Relaxed structures from a DFT study of these cases:
- an O vacancy with added 2 H near the interface of amorphous SiO2 on amorphous InGaZnO4
- an O vacancy near the interface of amorphous SiO2 on amorphous InGaZnO4

They can include metastable forms and reference structures, such as a clean host or a free molecule. Learned potentials proposed many of the starting structures, and made any amorphous part.

A periodic cell (Ga20H2In20O149Si35Zn20, charge +2), relaxed in r2SCAN:
246
Lattice="11 0 0 0 11 0 0 0 26.3236" pbc="T T T"
O 6.859 4.487 0.05
Si 9.282 10.062 0.121
O 4.65 10.241 0.123
O 7.588 9.944 0.199
O 6.659 1.846 0.422
O 9.744 0.52 0.51
O 4.589 3.728 0.547
Zn 0.422 5.748 0.487
O 1.525 7.427 0.547
Zn 8.779 2.106 0.583
Ga 6.21 0.106 0.71
O 2.059 2.44 0.679
O 1.987 10.334 0.806
In 5.386 5.767 0.907
O 9.529 5.964 1.006
O 6.627 7.432 1.15
O 9.961 9.004 1.184
Zn 2.989 3.825 1.856
In 8.605 7.525 1.896
Ga 0.873 8.749 1.858
In 1.803 0.966 2.145
O 1.047 4.683 2.118
O 9.065 3.109 2.216
O 5.971 10.777 2.49
O 4.284 5.398 2.664
Zn 4.518 9.388 2.69
Ga 10.68 3.596 2.854
O 2.614 8.457 2.886
O 10.913 7.51 3.093
O 6.008 2.88 3.175
O 0.644 10.28 3.156
O 3.144 2.516 3.32
O 3.405 10.927 3.323
O 0.551 2.086 3.505
Zn 7.83 2.43 3.498
Zn 0.804 5.915 3.675
Zn 3.656 6.979 3.661
O 8.075 8.498 3.688
Ga 5.521 4.53 3.789
Zn 7.304 10.248 3.843
In 4.949 1.244 3.905
O 6.98 5.644 3.973
O 8.474 0.761 4.24
Ga 2.156 9.864 4.184
O 5.062 8.226 4.271
O 10.319 4.629 4.425
In 10.55 0.603 4.665
In 9.876 8.172 4.772
O 2.356 6.095 4.855
Zn 6.785 7.406 4.932
Ga 2.357 2.203 4.98
O 6.044 10.939 5.261
O 1.656 0.516 5.45
In 8.366 4.893 5.376
O 4.748 4.627 5.469
O 7.25 3.104 5.667
O 4.092 1.914 5.763
O 2.534 9.017 5.767
O 10.301 9.874 5.802
O 8.604 6.9 5.928
Zn 5.003 9.318 5.961
O 1.793 3.564 6.133
O 9.991 2.003 6.175
Zn 10.861 3.751 6.165
O 0.115 7.233 6.248
Ga 1.9 7.369 6.196
Ga 3.118 4.897 6.307
In 7.81 1.033 6.401
Ga 5.675 3.592 6.733
O 6.328 8.106 6.909
Ga 4.385 1.008 7.35
O 9.433 4.754 7.319
In 2.009 10.505 7.312
O 2.861 6.392 7.388
Ga 9.856 6.644 7.523
Zn 10.503 9.37 7.644
O 4.229 10.191 7.57
O 5.945 1.886 7.659
O 6.567 4.974 7.716
Ga 7.576 9.346 7.664
O 3.9 3.913 7.868
Zn 10.251 1.958 8.109
O 2.74 1.247 8.228
O 0.005 0.203 8.322
O 8.349 2.212 8.442
Zn 5.913 6.855 8.407
O 9.11 8.254 8.363
O 1.357 8.891 8.458
Ga 2.381 2.997 8.551
Ga 7.946 4.051 8.595
O 0.568 3.311 8.761
O 0.248 6.287 8.835
In 2.278 7.013 9.324
H 10.792 10.993 9.276
Ga 6.596 1.591 9.442
O 4.353 7.695 9.427
O 6.901 9.334 9.434
Zn 4.802 4.189 9.735
Ga 10.795 4.742 9.669
In 4.798 9.653 9.769
O 5.061 0.696 9.976
O 6.575 3.393 9.97
O 8.95 4.825 9.975
H 8.658 1.009 10.29
O 3.176 3.027 10.281
Zn 1.116 9.556 10.345
O 6.393 6.323 10.397
O 3.534 5.589 10.518
O 7.807 0.781 10.695
In 8.541 9.208 10.708
O 10.396 10.424 10.691
O 2.915 10.13 10.907
In 3.291 1.149 11.131
Ga 7.967 5.855 11.216
O 1.547 7.871 11.189
O 0.601 4.935 11.326
Ga 4.811 6.748 11.289
O 9.805 2.445 11.417
Zn 2.457 4.301 11.54
O 9.094 7.272 11.593
Ga 10.706 0.893 11.907
In 7.792 2.767 11.863
O 1.378 1.608 12.033
O 4.838 8.477 12.048
O 5.803 2.433 12.374
In 0.293 6.807 12.458
Zn 10.684 3.769 12.606
O 7.591 4.717 12.603
O 7.658 9.434 12.607
In 2.829 8.888 12.86
O 4.606 5.704 13.054
O 3.707 1.097 13.204
O 10.01 10.955 13.356
O 2.509 4.156 13.467
O 2.248 6.848 13.513
Zn 8.595 7.915 13.526
Ga 5.864 9.178 13.506
Zn 8.026 0.141 13.557
Si 5.244 1.498 13.611
O 10.246 5.43 13.63
O 6.067 0.082 13.663
O 10.477 8.335 13.675
O 1.431 10.107 13.783
O 8.306 2.04 13.935
Si 3.191 5.593 13.941
In 5.986 4.246 13.961
In 1.995 2.054 14.081
O 10.914 2.618 14.13
Si 10.904 9.821 14.169
O 6.817 7.82 14.409
O 4.197 9.185 14.536
O 5.28 2.514 14.839
Si 9.511 2.49 14.96
Si 9.804 5.394 15.199
O 8.746 6.618 15.448
O 9.107 3.968 15.502
O 6.404 5.372 15.544
O 3.539 5.567 15.506
Si 7.104 6.774 15.658
O 10.367 9.961 15.692
O 2.164 2.05 16.05
O 0.117 5.587 16.099
Si 4.129 9.693 16.108
O 9.758 1.479 16.182
O 5.433 10.619 16.287
O 2.8 10.526 16.471
O 7.934 10.711 16.541
Si 9.533 10.95 16.672
O 4.47 3.704 17.111
Si 3.67 5.082 17.059
O 6.718 7.457 17.06
O 4.276 8.463 17.128
Si 2.533 0.986 17.182
Si 6.556 0.163 17.3
O 6.388 1.765 17.462
O 2.159 4.948 17.641
Si 0.629 5.472 17.626
Si 5.322 7.498 17.901
O 3.86 1.372 18.041
Si 5.028 2.492 18
O 4.54 6.097 17.974
O 0.567 6.969 18.249
O 10.01 10.706 18.179
O 1.334 0.889 18.253
O 10.633 4.503 18.461
O 6.454 10.501 18.771
Si 10.967 0.681 19.06
O 10.101 2.035 19.244
O 5.77 8.041 19.364
O 5.379 3.057 19.48
O 2.583 8.067 19.604
Si 10.35 3.543 19.736
Si 1.124 7.364 19.705
Si 5.86 9.569 19.944
O 3.113 4.036 20.404
O 4.326 9.909 20.354
O 0.286 0.031 20.491
O 0.136 8.395 20.467
O 9.098 4.077 20.644
O 1.28 6.009 20.564
O 0.648 3.483 20.687
Si 4.68 3.828 20.698
O 5.279 5.32 20.923
Si 3.303 8.777 20.879
Si 1.755 4.564 21.079
Si 0.587 9.698 21.336
O 6.707 9.74 21.3
O 2.152 9.528 21.728
O 4.003 7.602 21.768
O 4.862 2.977 22.062
Si 4.988 6.372 22.113
Si 8.768 3.939 22.221
O 7.46 3.036 22.472
O 6.432 6.97 22.483
O 1.91 4.695 22.678
O 10.794 9.789 22.721
Si 6.719 10.351 22.814
O 6.036 0.815 22.882
O 8.867 8.023 22.879
Si 6.055 2.413 22.986
O 10.079 3.359 22.971
O 8.509 5.384 22.975
O 8.297 10.591 23.148
Si 7.833 6.848 23.226
O 4.353 5.528 23.381
Si 9.407 9.461 23.428
Si 2.902 4.982 23.9
O 6.03 9.383 23.894
O 5.764 2.873 24.521
Si 10.494 3.365 24.534
O 0.661 2.274 24.769
O 2.925 3.589 24.755
O 2.326 6.222 24.8
O 7.566 6.861 24.846
O 9.682 9.419 25.017
O 2.9 0.823 25.124
O 10.836 4.859 25.132
O 2.775 8.997 25.075
O 9.069 3.104 25.312
Si 2.165 2.281 25.379
In 8.669 5.207 25.633
In 6.176 8.394 25.632
Si 2.72 7.495 25.724
Si 3.069 10.385 25.896
Si 5.909 3.171 26.094
O 4.28 7.242 26.203

A periodic cell (Ga20H2In20O149Si35Zn20, charge +4), relaxed in HSE06:
246
Lattice="11 0 0 0 11 0 0 0 26.3236" pbc="T T T"
Si 9.422 10.054 0.068
O 7.763 10.002 0.236
Zn 8.824 2.047 0.343
O 6.794 1.825 0.355
Zn 0.579 5.681 0.428
O 4.637 10.235 0.386
O 9.979 0.514 0.53
O 1.688 7.343 0.547
Ga 6.305 0.093 0.693
O 2.012 2.374 0.715
O 4.723 3.594 0.694
O 1.891 10.266 0.741
O 9.675 5.907 0.931
In 5.506 5.697 1.015
O 6.802 7.366 1.124
O 10.163 9.003 1.067
In 0.847 0.83 1.606
In 8.831 7.527 1.742
Ga 0.979 8.644 1.816
O 9.138 3.156 1.907
Zn 2.951 3.637 1.997
O 1.112 4.708 2.17
Zn 4.503 9.564 2.461
O 6.167 10.997 2.498
Ga 10.674 3.666 2.737
O 4.253 5.418 2.655
O 2.591 8.589 2.81
O 10.882 7.499 3.045
Zn 7.931 2.43 3.096
O 0.39 2.043 3.221
O 0.567 10.307 3.195
O 3.526 0.07 3.252
O 8.22 8.688 3.39
Zn 3.558 7.056 3.545
O 6.214 2.885 3.595
O 6.904 5.533 3.676
O 3.511 2.921 3.773
Zn 0.793 5.943 3.776
Zn 7.497 10.415 3.79
In 5.01 1.279 3.894
Ga 5.319 4.468 3.869
O 5.044 8.294 3.941
Zn 6.737 7.456 4.043
Ga 2.226 10.091 4.041
O 8.508 1.029 4.347
O 10.237 4.579 4.348
In 10.701 0.708 4.716
In 9.887 8.327 4.689
O 2.353 6.298 4.896
In 8.322 5.083 5.147
O 5.984 10.716 5.13
Ga 2.716 2.317 5.34
O 1.812 0.701 5.417
O 8.241 7.14 5.499
O 4.815 4.875 5.605
O 2.595 9.176 5.599
Zn 4.771 9.183 5.792
O 10.081 10.008 5.802
H 6.28 0.015 6.019
O 0.103 7.128 6.004
O 4.554 2.091 6.117
O 1.861 3.737 6.179
Zn 10.909 3.828 6.177
O 10.239 2.022 6.3
O 7.262 3.62 6.264
Ga 3.091 5.167 6.263
Ga 1.854 7.677 6.348
In 8.167 1.721 6.362
Ga 5.437 3.662 6.919
O 5.932 8.204 6.981
O 9.481 4.962 7.073
Ga 7.544 7.463 7.216
O 6.639 0.792 7.423
O 3.051 6.667 7.379
In 2.028 10.616 7.356
O 4.126 10.199 7.488
Ga 10.286 6.587 7.576
Ga 4.641 0.962 7.668
Zn 10.318 9.5 7.687
O 6.857 5.842 7.843
O 3.839 4.24 7.916
O 2.813 1.483 7.994
Zn 5.025 6.836 8.03
O 9.137 7.976 8.025
O 1.31 8.638 7.999
Ga 7.935 4.279 8.249
O 0.246 0.01 8.418
Zn 10.443 1.734 8.413
O 8.58 2.395 8.42
Ga 2.427 3.15 8.573
O 6.202 3.342 8.748
O 0.587 3.291 8.833
O 0.437 6.081 8.875
Ga 6.931 1.525 9.173
O 5.112 0.827 9.524
In 2.204 7.156 9.453
O 4.285 7.745 9.592
In 4.751 9.717 9.554
Ga 10.695 4.615 9.78
O 8.841 4.845 9.823
Zn 4.84 4.371 9.881
O 6.826 9.085 9.885
H 6.761 8.135 10.038
Zn 0.964 9.851 10.247
O 3.233 3.124 10.296
O 2.841 10.355 10.278
O 7.721 0.818 10.649
O 3.297 5.718 10.624
O 6.081 5.878 10.672
O 10.287 10.479 10.888
In 3.245 1.201 11.017
In 8.344 9.868 11.107
Ga 7.853 5.686 11.232
O 1.376 8.115 11.194
O 0.46 4.977 11.397
O 9.788 2.536 11.534
Ga 4.64 6.755 11.451
Zn 2.321 4.321 11.566
O 8.88 7.133 11.698
Ga 10.642 0.96 11.995
O 1.35 1.606 12.002
O 5.747 2.213 12.111
In 7.812 2.398 12.082
O 4.621 8.483 12.217
In 0.081 6.899 12.368
O 7.567 4.432 12.557
Zn 10.569 3.858 12.766
O 7.584 9.499 12.964
O 3.637 1.02 13.056
O 4.485 5.672 13.132
In 2.686 8.754 13.136
O 9.9 0.023 13.461
Si 5.156 1.476 13.452
O 2.403 4.112 13.491
O 2.103 6.763 13.504
Zn 8.478 7.812 13.552
Ga 5.739 9.158 13.641
O 10.207 5.512 13.719
O 10.366 8.381 13.669
O 5.925 0.085 13.809
O 1.341 10.126 13.799
In 5.976 4.318 13.94
In 1.968 2.007 14.036
Si 3.064 5.532 13.994
O 8.247 1.999 14.166
O 10.882 2.588 14.186
Si 10.799 9.851 14.18
Zn 7.867 0.072 14.259
O 6.666 7.696 14.44
O 5.16 2.592 14.587
O 4.11 9.117 14.706
Si 9.524 2.501 15.082
Si 9.795 5.448 15.285
O 3.443 5.565 15.548
O 8.689 6.635 15.51
O 9.161 3.993 15.594
O 6.415 5.286 15.604
Si 7.044 6.722 15.711
O 10.346 9.956 15.741
O 2.251 1.97 15.977
O 0.108 5.679 16.169
O 9.795 1.492 16.303
Si 4.083 9.623 16.271
O 5.434 10.488 16.416
O 7.931 10.758 16.477
O 2.773 10.473 16.608
Si 9.559 10.954 16.734
O 4.449 3.658 17.063
Si 3.642 5.038 17.08
O 6.66 7.421 17.099
Si 2.516 0.981 17.191
O 4.211 8.399 17.288
Si 6.554 0.119 17.364
O 6.337 1.711 17.472
O 2.144 4.891 17.684
Si 0.635 5.469 17.676
Si 4.994 2.481 18.003
O 4.535 6.016 18.016
Si 5.298 7.429 17.985
O 3.813 1.382 18.091
O 1.251 0.964 18.179
O 9.964 10.692 18.252
O 0.615 6.932 18.36
O 10.625 4.479 18.461
O 6.58 10.449 18.832
Si 10.963 0.689 19.076
O 10.081 2.017 19.317
O 5.386 3.095 19.448
O 5.813 7.986 19.423
Si 10.378 3.533 19.741
O 2.647 7.991 19.703
Si 1.171 7.332 19.806
Si 5.918 9.518 19.982
O 4.381 9.883 20.345
O 0.417 0.04 20.466
O 3.178 4.113 20.453
O 0.204 8.411 20.518
O 0.71 3.476 20.648
O 9.13 4.087 20.64
Si 4.744 3.866 20.692
O 1.28 6.011 20.724
O 5.39 5.339 20.937
Si 3.379 8.759 20.926
Si 1.791 4.545 21.126
Si 0.689 9.725 21.335
O 6.705 9.663 21.381
O 4.117 7.623 21.84
O 2.238 9.533 21.768
O 4.951 2.985 22.034
Si 5.077 6.364 22.139
Si 8.844 3.921 22.21
O 7.542 3.034 22.531
O 6.506 6.949 22.603
O 1.961 4.563 22.738
O 10.864 9.868 22.698
O 8.958 8.04 22.841
O 6.085 0.814 22.87
O 10.198 3.343 22.889
Si 6.758 10.352 22.852
Si 6.114 2.41 22.975
O 8.627 5.369 22.978
O 8.343 10.6 23.122
Si 7.971 6.836 23.214
O 4.417 5.477 23.362
Si 9.479 9.494 23.358
Si 2.982 4.941 23.906
O 6.112 9.483 24.056
Si 10.634 3.345 24.435
O 5.773 2.832 24.518
O 0.776 2.234 24.736
O 2.435 6.216 24.772
O 7.788 6.866 24.849
O 3.023 3.597 24.855
O 9.777 9.492 24.949
O 10.955 4.803 25.096
O 2.954 8.969 25.138
O 3.006 0.808 25.212
O 9.178 3.074 25.162
Si 2.257 2.273 25.411
In 8.775 5.136 25.594
In 6.318 8.241 25.595
Si 2.879 7.442 25.724
Si 3.115 10.364 25.971
Si 5.965 3.147 26.074
O 4.439 7.152 26.197
O 6.905 4.481 26.29

A periodic cell (Ga20H2In20O149Si35Zn20, charge +3, net moment 1 μB), relaxed in HSE06:
246
Lattice="11 0 0 0 11 0 0 0 26.3236" pbc="T T T"
Si 9.325 10.087 0.091
O 7.631 9.918 0.238
O 4.622 10.213 0.332
O 6.698 1.829 0.362
O 9.752 0.527 0.549
Zn 8.802 2.122 0.537
Zn 0.491 5.694 0.471
O 1.591 7.379 0.519
O 4.665 3.696 0.558
Ga 6.262 0.104 0.723
O 2.129 2.435 0.717
O 1.933 10.337 0.816
In 5.435 5.718 0.876
O 9.586 5.922 0.904
O 6.695 7.376 1.127
O 10.081 9.007 1.078
In 8.734 7.535 1.697
Ga 0.913 8.708 1.803
Zn 2.993 3.799 1.932
In 1.731 0.964 2.156
O 9.023 3.167 2.157
O 1.038 4.663 2.17
Zn 4.49 9.412 2.451
O 6.046 10.875 2.526
O 4.284 5.357 2.627
Ga 10.645 3.586 2.833
O 2.604 8.444 2.793
O 10.905 7.449 3.026
O 5.968 2.815 3.216
O 0.624 10.182 3.241
O 3.401 10.917 3.214
O 0.368 1.976 3.359
Zn 7.822 2.503 3.431
O 8.212 8.648 3.401
O 3.071 2.506 3.47
Zn 3.563 6.941 3.592
O 7.02 5.556 3.743
Ga 5.509 4.491 3.76
Zn 0.777 5.883 3.775
Zn 7.443 10.358 3.783
In 4.889 1.205 3.868
O 5.029 8.198 4.027
Zn 6.762 7.446 4.112
Ga 2.225 9.809 4.118
O 8.454 0.902 4.438
O 10.291 4.556 4.457
In 9.938 8.256 4.647
In 10.632 0.563 4.707
O 2.36 6.13 4.909
Ga 2.537 2.146 5.212
O 5.934 10.58 5.17
In 8.369 5.125 5.315
O 1.728 0.476 5.425
O 4.767 4.587 5.441
O 7.306 3.34 5.592
O 8.286 7.215 5.6
O 2.681 8.951 5.666
O 10.146 9.874 5.848
O 4.282 1.803 5.853
Zn 4.798 8.983 5.956
H 6.235 10.973 5.994
O 0.075 7.038 6.056
Zn 10.894 3.741 6.235
O 1.879 3.553 6.272
Ga 3.157 4.969 6.257
In 8.2 1.667 6.433
O 10.283 1.898 6.358
Ga 1.858 7.446 6.399
Ga 5.67 3.572 6.741
Ga 7.74 8.333 7.045
O 6 7.891 7.077
O 9.429 4.853 7.179
In 2.068 10.453 7.296
O 2.974 6.37 7.422
O 6.239 1.741 7.503
Ga 4.502 0.988 7.635
Ga 10.209 6.501 7.622
O 4.222 10.149 7.565
O 6.591 4.95 7.707
Zn 10.439 9.39 7.729
O 4.04 3.848 7.878
O 1.402 8.541 8.003
O 2.729 1.293 8.102
O 9.185 7.958 8.165
Zn 10.487 1.613 8.425
O 8.567 2.283 8.448
Ga 2.396 3.033 8.454
Zn 5.597 6.595 8.456
O 0.34 10.895 8.499
Ga 7.963 4.102 8.646
O 0.57 3.223 8.811
O 0.476 6.027 8.845
Ga 6.759 1.554 9.418
In 2.298 7.018 9.401
O 4.299 7.708 9.537
O 5.027 0.772 9.598
In 4.747 9.677 9.722
Zn 4.801 4.057 9.841
Ga 10.814 4.588 9.807
O 6.874 9.122 9.841
O 6.621 3.363 9.891
O 8.989 4.978 9.906
H 6.806 8.167 10.05
O 3.108 3.038 10.244
Zn 0.961 9.807 10.232
O 6.404 6.439 10.464
O 3.593 5.563 10.555
O 2.879 10.212 10.737
O 7.69 0.783 10.767
O 10.323 10.528 10.928
In 3.154 1.19 11.102
O 1.404 8.047 11.074
In 8.402 9.827 11.108
Ga 7.993 5.903 11.261
O 0.587 5.012 11.405
Ga 4.801 6.774 11.39
O 9.786 2.62 11.482
Zn 2.428 4.329 11.557
O 9.033 7.338 11.715
In 7.759 2.628 11.911
Ga 10.611 1.032 12.007
O 1.314 1.704 12.061
O 4.762 8.543 12.102
O 5.719 2.433 12.269
In 0.174 6.967 12.398
O 7.564 4.65 12.531
Zn 10.602 3.917 12.725
In 2.76 8.942 12.861
O 7.639 9.553 12.986
O 3.626 1.147 13.133
O 4.601 5.753 13.087
O 2.232 6.892 13.393
O 9.935 0.099 13.496
Si 5.155 1.562 13.539
O 2.503 4.213 13.482
Zn 8.561 7.918 13.623
Ga 5.79 9.218 13.6
O 5.948 0.159 13.731
O 10.23 5.576 13.688
O 10.454 8.443 13.725
O 1.391 10.198 13.735
In 6.008 4.3 13.942
Si 3.159 5.66 13.935
Zn 7.901 0.208 14.127
In 1.963 2.134 14.085
O 8.252 2.138 14.06
O 10.883 2.704 14.185
Si 10.873 9.932 14.191
O 6.666 7.736 14.398
O 4.117 9.214 14.576
O 5.183 2.611 14.734
Si 9.497 2.594 15.036
Si 9.791 5.516 15.25
O 3.483 5.671 15.505
O 8.689 6.71 15.464
O 9.13 4.08 15.567
O 6.43 5.324 15.584
Si 7.034 6.77 15.668
O 10.426 10.063 15.754
O 2.138 2.055 16.039
O 0.088 5.741 16.152
Si 4.08 9.693 16.15
O 9.749 1.58 16.257
O 5.435 10.552 16.331
O 7.932 10.814 16.429
O 2.781 10.555 16.516
Si 9.551 0.038 16.699
Si 3.634 5.12 17.037
O 4.42 3.731 17.053
O 6.654 7.475 17.054
Si 2.496 1.019 17.192
O 4.202 8.457 17.159
Si 6.547 0.179 17.294
O 6.329 1.772 17.415
O 2.132 4.975 17.628
Si 0.621 5.54 17.657
Si 5.274 7.509 17.911
Si 4.988 2.537 17.959
O 4.514 6.098 17.98
O 3.815 1.428 18.052
O 1.278 0.912 18.238
O 9.922 10.775 18.227
O 0.599 7.011 18.325
O 10.625 4.555 18.47
O 6.541 10.516 18.765
Si 10.937 0.721 19.086
O 10.093 2.082 19.281
O 5.391 3.134 19.409
O 5.765 8.068 19.352
Si 10.368 3.592 19.741
O 2.632 8.082 19.661
Si 1.172 7.391 19.772
Si 5.894 9.589 19.926
O 4.367 9.957 20.332
O 3.15 4.073 20.402
O 0.301 0.062 20.499
O 0.194 8.43 20.523
O 1.324 6.042 20.637
O 0.684 3.518 20.66
Si 4.723 3.883 20.654
O 9.135 4.131 20.667
O 5.308 5.378 20.893
Si 3.362 8.829 20.901
Si 1.793 4.577 21.087
O 6.715 9.709 21.302
Si 0.647 9.75 21.354
O 2.215 9.601 21.739
O 4.088 7.675 21.803
O 4.948 3.01 21.996
Si 5.035 6.403 22.105
Si 8.835 3.937 22.237
O 7.529 3.043 22.499
O 6.49 6.953 22.515
O 1.953 4.639 22.69
O 10.855 9.836 22.741
O 6.07 0.825 22.817
O 8.928 8.038 22.841
Si 6.751 10.364 22.794
Si 6.102 2.418 22.94
O 10.155 3.34 22.953
O 8.588 5.378 23.024
O 8.334 10.607 23.073
Si 7.914 6.857 23.212
O 4.389 5.527 23.345
Si 9.444 9.491 23.38
Si 2.954 4.97 23.886
O 6.089 9.456 23.951
O 5.765 2.841 24.477
Si 10.589 3.333 24.509
O 0.748 2.242 24.785
O 2.983 3.599 24.784
O 2.395 6.231 24.761
O 7.677 6.892 24.836
O 9.665 9.472 24.974
O 10.929 4.815 25.109
O 2.842 9.004 25.122
O 2.987 0.819 25.196
O 9.153 3.079 25.268
Si 2.244 2.284 25.412
In 8.733 5.162 25.54
In 6.269 8.341 25.601
Si 2.788 7.476 25.709
Si 5.945 3.155 26.037
Si 3.078 10.38 25.964
O 4.353 7.221 26.186
O 6.896 4.478 26.263

A periodic cell (Ga20H2In20O149Si35Zn20, charge +2), relaxed in HSE06:
246
Lattice="11 0 0 0 11 0 0 0 26.3236" pbc="T T T"
O 6.878 4.54 0.001
Si 9.321 10.06 0.091
O 4.726 10.292 0.091
O 7.628 9.951 0.202
O 9.79 0.517 0.441
O 6.731 1.883 0.425
Zn 8.887 2.122 0.452
O 1.549 7.466 0.517
O 4.656 3.731 0.572
Zn 0.42 5.789 0.562
Ga 6.273 0.14 0.718
O 2.132 2.485 0.715
O 2.091 10.41 0.828
In 5.379 5.785 0.888
O 9.511 6.04 0.969
O 6.595 7.471 1.114
O 10 9.021 1.168
In 8.571 7.596 1.803
Zn 3.007 3.845 1.936
Ga 0.913 8.709 1.876
O 9.131 3.197 2.06
In 1.882 0.988 2.179
O 1.059 4.709 2.184
O 6.045 10.805 2.503
O 4.307 5.402 2.669
Zn 4.599 9.386 2.656
Ga 10.723 3.559 2.84
O 2.73 8.447 2.822
O 0.003 7.467 3.087
Zn 7.861 2.414 3.188
O 6.02 2.824 3.216
O 0.714 10.212 3.159
O 0.483 1.985 3.39
O 3.14 2.514 3.42
O 3.497 10.926 3.353
O 8.143 8.54 3.609
Zn 3.675 6.988 3.734
Ga 5.531 4.494 3.78
Zn 0.81 5.873 3.846
Zn 7.447 10.312 3.814
O 6.984 5.61 3.874
In 5.019 1.201 4.005
Ga 2.246 9.807 4.127
O 8.55 0.892 4.17
O 5.134 8.261 4.268
O 10.351 4.467 4.482
In 10.604 0.549 4.66
In 9.932 8.141 4.718
Zn 6.842 7.402 4.778
O 2.402 6.13 4.955
Ga 2.475 2.147 5.111
In 8.411 4.913 5.252
O 6.286 10.968 5.322
O 1.66 0.508 5.427
O 4.723 4.556 5.443
O 7.225 3.251 5.688
O 2.603 9.004 5.7
O 8.594 6.9 5.784
O 10.193 9.836 5.782
O 4.163 1.789 5.872
Zn 5.131 9.378 5.949
O 0.177 7.03 6.088
O 1.792 3.514 6.213
In 7.862 1.33 6.277
O 10.008 1.78 6.324
Zn 10.797 3.57 6.324
Ga 3.097 4.902 6.265
Ga 1.924 7.466 6.436
Ga 5.626 3.571 6.757
O 6.245 7.988 6.915
O 9.351 4.723 7.258
In 2.049 10.461 7.26
O 3.166 6.408 7.404
Ga 9.981 6.513 7.428
H 7.896 10.335 7.439
Ga 4.461 0.974 7.612
O 6.057 1.864 7.612
Zn 10.465 9.369 7.646
O 4.265 10.137 7.56
O 3.871 3.853 7.845
O 6.396 4.964 7.81
Zn 5.207 6.67 7.946
Ga 7.558 8.794 7.919
O 1.484 8.557 8.078
O 2.72 1.216 8.214
O 9.22 8.024 8.241
Zn 10.281 1.538 8.345
O 8.394 2.187 8.417
Ga 2.301 2.964 8.445
O 0.3 10.892 8.456
Ga 7.899 4.062 8.59
O 0.471 3.17 8.718
O 0.416 6.044 8.671
Ga 6.728 1.56 9.428
In 2.256 6.979 9.387
O 4.346 7.653 9.491
O 5.011 0.701 9.699
Zn 4.763 4.064 9.717
Ga 10.778 4.634 9.651
O 6.914 9.007 9.675
In 4.758 9.626 9.76
O 6.579 3.373 9.945
O 8.942 4.908 9.905
Zn 0.938 9.745 10.128
O 3.073 3.022 10.217
H 6.682 7.443 10.309
O 3.575 5.551 10.538
O 6.494 6.557 10.721
O 7.631 0.745 10.796
O 2.844 10.147 10.758
O 10.302 10.436 10.902
In 3.159 1.146 11.025
In 8.355 9.786 11.005
O 1.401 8.004 11.062
O 0.563 4.979 11.289
Ga 8.113 5.806 11.342
Ga 4.733 6.745 11.41
O 9.772 2.527 11.467
Zn 2.397 4.291 11.52
O 9.108 7.268 11.734
In 7.758 2.595 11.893
Ga 10.604 0.946 11.959
O 1.306 1.631 12.022
O 4.744 8.532 12.057
O 5.733 2.473 12.362
In 0.194 6.918 12.388
Zn 10.643 3.839 12.633
O 7.592 4.593 12.578
In 2.724 8.965 12.795
O 7.614 9.489 12.892
O 3.628 1.099 13.077
O 4.587 5.71 13.076
O 2.471 4.184 13.449
O 2.241 6.876 13.365
O 9.924 0.039 13.476
Si 5.133 1.516 13.554
Zn 8.572 7.909 13.591
Ga 5.776 9.188 13.563
O 5.955 0.12 13.689
O 10.288 5.488 13.653
O 10.475 8.393 13.745
O 1.384 10.19 13.762
In 5.972 4.201 13.931
Si 3.138 5.624 13.912
Zn 7.913 0.164 14.024
In 1.951 2.055 14.04
O 8.244 2.091 14.052
O 10.883 2.659 14.144
Si 10.866 9.891 14.198
O 6.659 7.739 14.395
O 4.099 9.211 14.532
O 5.108 2.529 14.781
Si 9.502 2.553 15
Si 9.801 5.462 15.199
O 8.678 6.648 15.377
O 9.137 4.036 15.541
O 6.396 5.291 15.531
O 3.452 5.634 15.486
Si 7.028 6.725 15.623
O 10.404 10.031 15.756
O 2.116 2.002 16.002
O 0.068 5.726 16.136
Si 4.08 9.683 16.108
O 9.763 1.556 16.236
O 5.412 10.579 16.282
O 7.916 10.812 16.405
O 2.771 10.511 16.515
Si 9.532 0.023 16.683
Si 3.613 5.115 17.028
O 6.686 7.399 17.04
O 4.396 3.727 17.072
O 4.256 8.444 17.104
Si 2.477 0.984 17.17
Si 6.53 0.188 17.251
O 6.31 1.778 17.408
O 2.111 4.978 17.625
Si 0.597 5.539 17.643
Si 5.3 7.49 17.883
O 3.791 1.409 18.031
Si 4.962 2.522 17.961
O 4.496 6.102 17.959
O 1.261 0.882 18.223
O 9.891 10.774 18.218
O 0.575 7.017 18.298
O 10.601 4.561 18.464
O 6.526 10.509 18.713
Si 10.916 0.713 19.072
O 10.091 2.086 19.269
O 5.779 8.069 19.321
O 5.359 3.093 19.426
O 2.612 8.125 19.603
Si 10.346 3.598 19.736
Si 1.171 7.399 19.736
Si 5.903 9.595 19.893
O 4.376 9.961 20.304
O 3.128 4.003 20.444
O 0.26 0.049 20.49
O 0.187 8.413 20.515
O 1.373 6.044 20.579
O 0.656 3.539 20.661
Si 4.708 3.853 20.676
O 9.109 4.132 20.659
O 5.259 5.367 20.869
Si 3.349 8.848 20.856
Si 1.781 4.58 21.089
O 6.748 9.77 21.249
Si 0.627 9.74 21.344
O 4.056 7.679 21.744
O 2.206 9.622 21.697
O 4.976 3.019 22.032
Si 5.004 6.414 22.07
Si 8.826 3.976 22.241
O 6.465 6.965 22.441
O 7.556 3.035 22.517
O 1.914 4.695 22.69
O 10.852 9.806 22.741
O 8.9 8.036 22.835
Si 6.772 10.37 22.768
O 6.096 0.834 22.852
Si 6.129 2.429 22.982
O 10.177 3.447 22.952
O 8.536 5.409 23.002
O 8.35 10.6 23.096
Si 7.856 6.878 23.205
O 4.355 5.573 23.327
Si 9.445 9.464 23.4
O 6.094 9.398 23.846
Si 2.915 5.047 23.886
O 5.805 2.862 24.519
Si 10.57 3.454 24.52
O 2.343 6.323 24.726
O 0.723 2.36 24.804
O 2.965 3.687 24.793
O 7.584 6.914 24.82
O 9.682 9.396 24.992
O 2.962 0.903 25.136
O 2.818 9.073 25.086
O 9.117 3.178 25.235
O 10.879 4.927 25.161
Si 2.229 2.359 25.414
In 8.694 5.255 25.601
In 6.175 8.428 25.592
Si 2.739 7.556 25.694
Si 3.133 10.46 25.901
Si 5.96 3.197 26.085
O 4.294 7.261 26.164
